Relaxed structures from a DFT study of interstitial Li at the antiphase boundary on (110) in SiC (F-43m)

They can include metastable forms and reference structures, such as a clean host or a free molecule. Learned potentials proposed many of the starting structures, and made any amorphous part.

A guest at one site (C176LiSi176, charge +1), relaxed in r2SCAN:
353
Lattice="6.1609 -8.7129 0 6.1609 8.7129 0 0 0 34.0665" pbc="T T T"
Si 4.621 -6.327 0.682
Si 7.701 -6.328 0.69
C 6.162 -5.239 0.684
Si 1.54 -1.972 0.683
Si 4.622 -1.971 0.683
Si 7.701 -1.97 0.682
Si 10.781 -1.971 0.683
C 3.081 -0.883 0.685
C 6.161 -0.881 0.682
C 9.242 -0.881 0.682
Si 4.621 2.386 0.682
Si 7.701 2.385 0.681
C 3.08 3.474 0.684
C 6.161 3.474 0.682
C 9.242 3.474 0.682
C 6.161 7.83 0.685
Si 6.161 -8.504 2.234
Si 3.081 -4.147 2.231
Si 6.161 -4.147 2.232
Si 9.241 -4.147 2.233
C 4.621 -3.06 2.21
C 7.701 -3.059 2.21
Si 3.081 0.209 2.234
Si 6.161 0.21 2.231
Si 9.241 0.21 2.231
C 1.54 1.296 2.214
C 4.621 1.297 2.21
C 7.701 1.297 2.209
C 10.782 1.297 2.21
Si 6.161 4.566 2.231
C 4.621 5.653 2.21
C 7.701 5.653 2.21
Si 4.621 -6.327 3.747
Si 7.701 -6.327 3.749
Si 1.54 -1.971 3.747
Si 4.621 -1.97 3.747
Si 7.701 -1.97 3.746
Si 10.782 -1.97 3.747
Si 4.621 2.386 3.747
Si 7.701 2.386 3.746
C 6.161 -5.24 3.779
C 3.081 -0.884 3.779
C 6.161 -0.884 3.778
C 9.242 -0.884 3.778
C 3.08 3.473 3.779
C 6.161 3.472 3.778
C 9.242 3.472 3.778
C 6.161 7.829 3.779
Si 6.161 -8.5 5.334
Si 3.081 -4.144 5.333
Si 6.161 -4.144 5.333
Si 9.241 -4.144 5.333
C 4.621 -3.063 5.256
C 7.701 -3.063 5.255
Si 3.081 0.212 5.334
Si 6.161 0.213 5.333
Si 9.242 0.213 5.333
C 1.54 1.293 5.257
C 4.621 1.294 5.255
C 7.701 1.294 5.255
C 10.782 1.294 5.255
Si 6.161 4.569 5.333
C 4.621 5.65 5.256
C 7.701 5.65 5.256
Si 4.621 -6.338 6.782
Si 7.701 -6.338 6.782
Si 1.54 -1.982 6.782
Si 4.621 -1.982 6.782
Si 7.701 -1.981 6.781
Si 10.782 -1.982 6.782
Si 4.621 2.375 6.782
Si 7.701 2.375 6.781
C 6.161 -5.244 6.91
C 3.081 -0.888 6.91
C 6.161 -0.888 6.909
C 9.242 -0.888 6.909
C 3.081 3.468 6.91
C 6.161 3.468 6.909
C 9.242 3.468 6.909
C 6.161 7.825 6.91
C 6.161 -4.558 8.395
C 3.081 -0.201 8.395
C 6.161 -0.201 8.395
C 9.242 -0.201 8.395
C 3.081 4.155 8.395
C 6.161 4.155 8.395
C 9.242 4.155 8.395
C 6.161 8.512 8.395
Si 4.621 -3.465 8.526
Si 7.701 -3.465 8.526
Si 1.54 0.892 8.526
Si 4.621 0.892 8.526
Si 7.701 0.892 8.526
Si 10.782 0.892 8.526
Si 4.621 5.248 8.526
Si 7.701 5.248 8.526
Si 6.161 -5.659 9.975
C 4.621 -2.383 10.049
C 7.701 -2.383 10.049
Si 3.081 -1.302 9.975
Si 6.161 -1.302 9.975
Si 9.242 -1.302 9.975
C 1.54 1.973 10.049
C 4.621 1.973 10.049
C 7.701 1.973 10.049
C 10.782 1.973 10.049
Si 3.081 3.054 9.975
Si 6.161 3.054 9.975
Si 9.242 3.054 9.975
C 4.621 6.33 10.049
C 7.701 6.329 10.049
Si 6.161 7.411 9.975
C 6.161 -4.562 11.526
C 3.081 -0.206 11.526
C 6.161 -0.206 11.526
C 9.242 -0.206 11.526
C 3.081 4.151 11.526
C 6.161 4.151 11.526
C 9.242 4.151 11.526
C 6.161 8.507 11.526
Si 4.621 -3.476 11.561
Si 7.701 -3.476 11.561
Si 1.54 0.881 11.56
Si 4.621 0.881 11.561
Si 7.701 0.881 11.561
Si 10.782 0.881 11.561
Si 4.621 5.237 11.561
Si 7.701 5.237 11.561
Si 6.161 -5.656 13.076
C 4.621 -2.387 13.094
C 7.701 -2.387 13.095
Si 3.081 -1.3 13.075
Si 6.161 -1.299 13.076
Si 9.242 -1.299 13.076
C 1.54 1.97 13.094
C 4.621 1.97 13.095
C 7.701 1.97 13.095
C 10.782 1.97 13.095
Si 3.081 3.057 13.076
Si 6.161 3.057 13.076
Si 9.242 3.057 13.076
C 4.621 6.326 13.094
C 7.701 6.326 13.094
Si 6.161 7.413 13.075
C 6.161 -4.564 14.621
Si 4.621 -3.476 14.625
Si 7.701 -3.475 14.625
C 3.081 -0.208 14.621
C 6.161 -0.208 14.622
C 9.242 -0.208 14.622
Si 1.54 0.881 14.623
Si 4.621 0.881 14.625
Si 7.701 0.881 14.625
Si 10.782 0.881 14.625
C 3.081 4.149 14.621
C 6.161 4.148 14.621
C 9.242 4.148 14.621
Si 4.621 5.237 14.625
Si 7.701 5.237 14.625
C 6.161 8.505 14.621
Si 6.161 -5.655 16.16
C 4.621 -2.387 16.165
C 7.701 -2.387 16.165
Si 3.081 -1.299 16.159
Si 6.161 -1.299 16.161
Si 9.242 -1.299 16.161
C 1.54 1.97 16.162
C 4.621 1.97 16.165
C 7.701 1.969 16.165
C 10.782 1.97 16.165
Si 3.081 3.058 16.16
Si 6.161 3.058 16.161
Si 9.242 3.058 16.161
C 4.621 6.326 16.165
C 7.701 6.326 16.164
Si 6.161 7.414 16.159
C 6.161 -4.564 17.708
Si 4.621 -3.476 17.696
Si 7.701 -3.475 17.697
C 3.081 -0.209 17.707
C 6.161 -0.208 17.709
C 9.242 -0.208 17.709
Si 1.54 0.88 17.692
Si 4.621 0.881 17.696
Si 7.701 0.881 17.697
Si 10.782 0.881 17.696
C 3.08 4.148 17.708
C 6.161 4.148 17.708
C 9.242 4.148 17.708
Si 4.621 5.237 17.696
Si 7.701 5.237 17.696
C 6.161 8.504 17.707
Si 6.161 -5.657 19.244
C 4.622 -2.388 19.235
C 7.701 -2.387 19.236
Si 3.081 -1.301 19.243
Si 6.161 -1.299 19.247
Si 9.241 -1.299 19.247
C 1.54 1.969 19.228
C 4.621 1.969 19.235
C 7.701 1.969 19.236
C 10.782 1.969 19.235
Si 3.081 3.056 19.244
Si 6.161 3.056 19.246
Si 9.241 3.056 19.246
C 4.62 6.325 19.235
C 7.701 6.325 19.234
Si 6.16 7.411 19.243
Si 1.54 0.878 20.746
C 6.162 -4.563 20.804
Si 4.622 -3.478 20.76
Si 7.701 -3.475 20.763
C 3.082 -0.207 20.801
C 6.161 -0.206 20.805
C 9.241 -0.206 20.805
Si 4.622 0.881 20.761
Si 7.701 0.881 20.764
Si 10.781 0.881 20.761
C 3.079 4.15 20.804
C 6.161 4.15 20.804
C 9.242 4.15 20.804
Si 4.62 5.235 20.76
Si 7.701 5.235 20.76
C 6.16 8.505 20.801
Si 6.158 -5.658 22.347
C 4.626 -2.389 22.281
C 7.701 -2.384 22.283
Si 3.086 -1.313 22.339
C 1.54 1.973 22.263
C 4.622 1.974 22.281
C 7.701 1.973 22.283
C 10.781 1.974 22.281
Si 3.084 3.055 22.347
C 4.616 6.324 22.281
C 7.701 6.326 22.279
Si 6.155 7.4 22.339
Si 6.162 -1.301 22.351
Si 9.24 -1.301 22.351
Si 6.163 3.056 22.351
Si 9.24 3.056 22.35
Si 1.54 0.835 23.723
Si 4.62 -3.466 23.802
Si 7.701 -3.461 23.803
Si 4.623 0.895 23.798
Si 7.701 0.894 23.804
Si 10.78 0.895 23.798
Si 4.622 5.247 23.802
Si 7.701 5.249 23.802
C 6.164 -4.558 23.943
C 3.087 -0.209 23.923
C 6.161 -0.2 23.939
C 9.242 -0.2 23.939
C 3.077 4.155 23.943
C 6.161 4.156 23.939
C 9.241 4.156 23.939
C 6.154 8.503 23.923
Si 7.701 -6.434 25.428
C 6.171 -5.247 25.436
C 3.073 -0.875 25.418
C 6.16 -0.885 25.428
C 9.243 -0.886 25.428
C 3.071 3.466 25.436
C 6.161 3.473 25.427
C 9.242 3.473 25.427
C 6.169 7.838 25.418
Si 1.54 -1.979 25.548
Si 4.608 -1.96 25.535
Si 7.701 -1.98 25.549
Si 10.795 -1.96 25.536
Si 4.618 -6.341 25.554
Si 4.624 2.372 25.554
Si 7.701 2.372 25.554
Si 6.159 -8.493 27.008
Si 3.056 -4.145 27.008
Si 6.036 -4.053 27.007
Si 9.367 -4.053 27.007
Si 3.083 0.22 27.008
Si 6.163 0.213 27.009
Si 9.24 0.213 27.009
Si 6.186 4.568 27.008
Li 7.701 -5.211 27.057
C 7.701 -3.073 27.082
C 4.56 -3.012 27.084
C 1.54 1.321 27.078
C 4.622 1.296 27.082
C 7.701 1.296 27.083
C 10.78 1.296 27.082
C 4.682 5.701 27.084
C 7.701 5.663 27.083
Si 4.617 -6.329 28.598
C 6.169 -5.235 28.552
Si 1.54 -1.966 28.606
Si 7.701 -1.969 28.605
Si 4.609 -1.947 28.618
Si 10.794 -1.947 28.618
C 3.072 -0.868 28.568
C 6.16 -0.882 28.561
C 9.242 -0.882 28.561
Si 4.625 2.384 28.598
Si 7.701 2.384 28.6
C 3.072 3.478 28.553
C 6.161 3.477 28.56
C 9.242 3.477 28.56
C 6.169 7.845 28.568
Si 7.701 -6.407 28.714
Si 6.147 -8.517 30.139
Si 3.079 -4.146 30.121
Si 6.162 -4.141 30.125
Si 9.24 -4.141 30.125
C 4.62 -3.056 30.13
C 7.701 -3.057 30.133
Si 3.095 0.196 30.139
Si 6.164 0.211 30.122
Si 9.239 0.211 30.122
C 4.62 1.3 30.133
C 7.701 1.3 30.131
C 10.783 1.3 30.133
Si 6.162 4.567 30.121
C 4.622 5.657 30.13
C 7.701 5.656 30.132
C 1.54 1.264 30.192
Si 4.619 -6.326 31.675
Si 7.701 -6.322 31.705
C 6.161 -5.238 31.661
Si 1.54 -1.975 31.677
Si 4.625 -1.974 31.678
Si 7.701 -1.969 31.675
Si 10.778 -1.974 31.678
C 3.084 -0.889 31.669
C 6.161 -0.88 31.66
C 9.242 -0.881 31.66
Si 4.623 2.386 31.675
Si 7.701 2.387 31.673
C 3.08 3.475 31.661
C 6.161 3.476 31.659
C 9.242 3.476 31.659
C 6.158 7.824 31.669
Si 6.159 -8.506 33.217
Si 3.081 -4.149 33.212
Si 6.161 -4.147 33.215
Si 9.241 -4.147 33.215
C 4.622 -3.061 33.207
C 7.701 -3.059 33.205
Si 3.083 0.207 33.217
Si 6.162 0.21 33.211
Si 9.241 0.209 33.211
C 1.54 1.295 33.218
C 4.621 1.298 33.205
C 7.701 1.298 33.204
C 10.782 1.298 33.205
Si 6.161 4.564 33.212
C 4.62 5.652 33.207
C 7.701 5.652 33.207

A guest at one site (C176LiSi176, charge +1), relaxed in r2SCAN:
353
Lattice="6.1609 -8.7129 0 6.1609 8.7129 0 0 0 34.0665" pbc="T T T"
Si 4.621 -6.331 0.657
Si 7.703 -6.332 0.661
C 6.163 -5.244 0.674
Si 1.542 -1.976 0.654
Si 4.624 -1.977 0.658
Si 7.703 -1.976 0.661
Si 10.781 -1.977 0.658
C 3.083 -0.888 0.666
C 6.163 -0.886 0.673
C 9.243 -0.887 0.673
Si 4.623 2.382 0.657
Si 7.703 2.381 0.659
C 3.081 3.469 0.674
C 6.163 3.47 0.671
C 9.243 3.47 0.671
C 6.162 7.825 0.666
Si 6.16 -8.507 2.194
Si 3.082 -4.152 2.206
Si 6.165 -4.154 2.21
Si 9.24 -4.154 2.21
C 4.625 -3.068 2.197
C 7.703 -3.065 2.202
Si 3.085 0.206 2.194
Si 6.164 0.205 2.209
Si 9.242 0.204 2.209
C 1.542 1.291 2.207
C 4.623 1.293 2.197
C 7.703 1.293 2.199
C 10.783 1.293 2.197
Si 6.162 4.561 2.206
C 4.62 5.645 2.197
C 7.703 5.65 2.195
Si 4.618 -6.327 3.719
Si 7.703 -6.331 3.734
Si 1.542 -1.981 3.719
Si 4.632 -1.983 3.721
Si 7.703 -1.976 3.729
Si 10.774 -1.983 3.721
C 3.089 -0.897 3.746
Si 4.627 2.386 3.719
Si 7.703 2.379 3.726
C 6.156 7.816 3.746
C 6.164 -5.248 3.776
C 6.164 -0.888 3.77
C 9.242 -0.888 3.77
C 3.082 3.465 3.776
C 6.163 3.467 3.763
C 9.243 3.467 3.763
Si 6.097 -8.509 5.249
C 4.62 -3.064 5.246
Si 3.149 0.204 5.249
C 4.641 1.3 5.242
C 7.703 1.294 5.249
C 10.766 1.3 5.242
C 4.625 5.649 5.246
C 7.703 5.625 5.226
Si 3.089 -4.161 5.313
Si 6.162 -4.142 5.319
Si 9.244 -4.142 5.319
C 7.703 -3.063 5.251
Si 6.174 0.207 5.319
Si 9.232 0.207 5.319
C 1.542 1.281 5.27
Si 6.156 4.552 5.313
Si 4.621 -6.339 6.777
Si 7.703 -6.279 6.801
Si 1.542 -2.092 6.771
Si 4.637 -1.995 6.775
Si 7.703 -1.982 6.778
Si 10.77 -1.995 6.776
Li 1.542 0.139 6.81
Si 4.624 2.374 6.777
Si 7.703 2.37 6.777
C 6.154 -5.231 6.913
C 3.088 -0.917 6.895
C 6.162 -0.886 6.906
C 9.245 -0.886 6.907
C 3.091 3.482 6.913
C 6.163 3.466 6.906
C 9.243 3.466 6.906
C 6.158 7.796 6.896
C 6.163 -4.548 8.404
C 3.07 -0.185 8.403
C 6.161 -0.199 8.394
C 9.246 -0.199 8.394
C 6.158 4.148 8.398
C 9.249 4.148 8.398
C 3.083 4.166 8.404
C 6.176 8.528 8.403
Si 4.619 -3.46 8.535
Si 7.703 -3.451 8.534
Si 4.626 0.899 8.528
Si 7.703 0.895 8.528
Si 10.78 0.899 8.528
Si 4.627 5.253 8.535
Si 7.703 5.22 8.553
Si 1.542 0.974 8.672
Si 6.147 -5.627 10.003
Si 3.079 -1.298 9.99
Si 6.162 -1.293 9.984
Si 9.244 -1.293 9.984
Si 3.099 3.086 10.003
Si 6.163 3.055 9.986
Si 9.244 3.055 9.986
C 7.703 6.331 10.05
Si 6.167 7.415 9.99
C 4.619 -2.374 10.052
C 7.703 -2.374 10.055
C 1.543 2.029 10.129
C 4.618 1.977 10.053
C 7.704 1.975 10.052
C 10.789 1.977 10.053
C 4.627 6.339 10.052
C 6.158 -4.542 11.542
C 3.079 -0.196 11.535
C 6.161 -0.198 11.531
C 9.245 -0.198 11.531
C 3.088 4.171 11.542
C 6.163 4.157 11.53
C 9.244 4.157 11.53
C 6.167 8.516 11.535
Si 4.617 -3.461 11.577
Si 7.703 -3.459 11.578
Si 1.542 0.89 11.613
Si 4.622 0.888 11.575
Si 7.703 0.887 11.573
Si 10.784 0.888 11.575
Si 7.703 5.242 11.575
Si 4.628 5.252 11.577
Si 6.16 -5.643 13.098
C 4.62 -2.375 13.104
C 7.703 -2.375 13.104
Si 3.081 -1.291 13.096
Si 6.162 -1.289 13.092
Si 9.244 -1.289 13.092
C 1.542 1.984 13.12
C 4.622 1.978 13.101
C 7.703 1.977 13.1
C 10.784 1.978 13.101
Si 3.085 3.07 13.098
Si 6.163 3.064 13.091
Si 9.243 3.064 13.091
C 4.625 6.337 13.104
C 7.703 6.333 13.101
Si 6.164 7.421 13.096
C 6.162 -4.553 14.633
Si 4.621 -3.466 14.643
Si 7.703 -3.465 14.643
C 3.081 -0.199 14.631
C 6.162 -0.199 14.629
C 9.244 -0.199 14.629
Si 4.622 0.89 14.642
Si 7.703 0.889 14.641
Si 10.784 0.89 14.642
C 3.083 4.16 14.633
C 6.163 4.156 14.628
C 9.243 4.156 14.628
Si 4.624 5.247 14.643
Si 7.703 5.244 14.641
C 6.164 8.514 14.631
Si 1.542 0.891 14.653
Si 6.162 -5.646 16.18
C 4.622 -2.378 16.173
C 7.703 -2.378 16.174
Si 3.082 -1.291 16.179
Si 6.162 -1.29 16.178
Si 9.243 -1.29 16.178
C 1.542 1.979 16.179
C 4.622 1.978 16.173
C 7.703 1.977 16.172
C 10.784 1.978 16.173
Si 3.083 3.067 16.18
Si 6.163 3.065 16.177
Si 9.243 3.065 16.177
C 4.623 6.335 16.173
C 7.703 6.333 16.172
Si 6.163 7.422 16.179
C 6.162 -4.556 17.718
Si 4.622 -3.468 17.714
Si 7.703 -3.467 17.714
C 3.082 -0.201 17.717
C 6.162 -0.2 17.716
C 9.243 -0.2 17.716
Si 1.542 0.889 17.717
Si 4.622 0.888 17.713
Si 7.703 0.888 17.713
Si 10.783 0.888 17.713
C 3.082 4.157 17.718
C 6.162 4.156 17.716
C 9.243 4.156 17.716
Si 4.623 5.245 17.714
Si 7.703 5.244 17.713
C 6.163 8.512 17.717
C 4.622 -2.38 19.243
C 7.703 -2.38 19.243
C 1.542 1.977 19.245
C 4.622 1.976 19.243
C 7.703 1.976 19.242
C 10.783 1.976 19.243
C 4.622 6.333 19.243
C 7.703 6.332 19.242
Si 6.162 -5.649 19.263
Si 3.082 -1.293 19.263
Si 6.162 -1.293 19.262
Si 9.243 -1.293 19.262
Si 3.082 3.064 19.264
Si 6.162 3.063 19.262
Si 9.243 3.063 19.262
Si 6.162 7.42 19.263
C 6.162 -4.557 20.812
Si 4.622 -3.47 20.777
Si 7.703 -3.47 20.777
C 3.082 -0.2 20.811
C 6.162 -0.2 20.811
C 9.243 -0.2 20.811
Si 1.542 0.886 20.778
Si 4.622 0.886 20.777
Si 7.703 0.886 20.777
Si 10.783 0.886 20.777
C 3.082 4.156 20.812
C 6.162 4.156 20.811
C 9.243 4.156 20.811
Si 4.622 5.243 20.777
Si 7.703 5.242 20.777
C 6.162 8.513 20.811
C 4.622 -2.379 22.288
C 7.702 -2.379 22.288
C 1.542 1.978 22.289
C 4.622 1.978 22.288
C 7.702 1.978 22.288
C 10.783 1.978 22.288
C 4.622 6.334 22.288
C 7.702 6.334 22.288
Si 6.162 -5.654 22.364
Si 3.082 -1.298 22.363
Si 6.162 -1.298 22.363
Si 9.243 -1.298 22.363
Si 3.082 3.059 22.364
Si 6.162 3.058 22.363
Si 9.243 3.059 22.363
Si 6.162 7.415 22.363
Si 4.622 -3.462 23.811
Si 7.702 -3.462 23.811
Si 1.542 0.895 23.812
Si 4.622 0.895 23.811
Si 7.702 0.895 23.811
Si 10.783 0.895 23.811
Si 4.622 5.251 23.811
Si 7.702 5.251 23.811
C 6.162 -4.555 23.942
C 3.082 -0.198 23.941
C 6.162 -0.198 23.942
C 9.243 -0.198 23.941
C 3.082 4.158 23.942
C 6.162 4.158 23.941
C 9.243 4.158 23.941
C 6.162 8.515 23.942
C 6.162 -5.243 25.427
C 3.081 -0.887 25.426
C 6.162 -0.886 25.427
C 9.242 -0.887 25.427
C 3.081 3.47 25.427
C 6.162 3.47 25.426
C 9.242 3.47 25.426
C 6.162 7.826 25.427
Si 4.622 -6.336 25.556
Si 7.702 -6.336 25.556
Si 1.541 -1.98 25.556
Si 4.622 -1.98 25.556
Si 7.702 -1.98 25.556
Si 10.783 -1.98 25.556
Si 4.622 2.377 25.556
Si 7.702 2.377 25.556
Si 6.162 -8.5 27.004
Si 3.081 -4.143 27.004
Si 6.162 -4.143 27.004
Si 9.242 -4.143 27.004
Si 3.081 0.213 27.004
Si 6.162 0.213 27.004
Si 9.242 0.213 27.004
Si 6.162 4.569 27.003
C 4.622 -3.063 27.08
C 7.702 -3.063 27.081
C 1.541 1.294 27.081
C 4.622 1.294 27.08
C 7.702 1.294 27.08
C 10.783 1.294 27.08
C 4.622 5.65 27.08
C 7.702 5.65 27.08
Si 4.622 -6.327 28.59
Si 7.702 -6.327 28.59
C 6.162 -5.241 28.557
Si 1.541 -1.971 28.589
Si 4.622 -1.971 28.59
Si 7.702 -1.971 28.59
Si 10.783 -1.971 28.59
C 3.082 -0.885 28.556
C 6.162 -0.885 28.557
C 9.242 -0.885 28.557
Si 4.622 2.385 28.59
Si 7.702 2.385 28.59
C 3.082 3.472 28.557
C 6.162 3.472 28.557
C 9.242 3.472 28.557
C 6.162 7.828 28.557
Si 6.162 -8.505 30.104
Si 3.082 -4.149 30.104
Si 6.162 -4.149 30.105
Si 9.242 -4.149 30.105
C 4.622 -3.062 30.125
C 7.702 -3.061 30.126
Si 3.082 0.208 30.103
Si 6.162 0.208 30.105
Si 9.242 0.208 30.105
C 1.541 1.295 30.126
C 4.622 1.295 30.125
C 7.702 1.295 30.125
C 10.783 1.295 30.125
Si 6.162 4.564 30.104
C 4.622 5.651 30.125
C 7.702 5.651 30.124
C 3.082 -0.885 31.65
C 6.162 7.828 31.65
Si 4.622 -6.33 31.653
Si 7.702 -6.33 31.655
C 6.162 -5.241 31.653
Si 1.541 -1.974 31.652
Si 4.622 -1.974 31.653
Si 7.702 -1.974 31.655
Si 10.783 -1.974 31.653
C 6.162 -0.885 31.652
C 9.243 -0.885 31.652
Si 4.622 2.383 31.653
Si 7.702 2.383 31.654
C 3.082 3.472 31.653
C 6.162 3.472 31.651
C 9.243 3.472 31.651
Si 6.162 -8.508 33.186
Si 3.082 -4.152 33.188
Si 6.163 -4.152 33.19
Si 9.242 -4.152 33.19
C 4.622 -3.064 33.195
C 7.703 -3.063 33.197
Si 3.083 0.205 33.185
Si 6.163 0.205 33.189
Si 9.242 0.205 33.189
C 1.542 1.293 33.197
C 4.622 1.293 33.194
C 7.703 1.293 33.195
C 10.783 1.293 33.194
Si 6.162 4.561 33.188
C 4.622 5.649 33.195
C 7.703 5.649 33.193
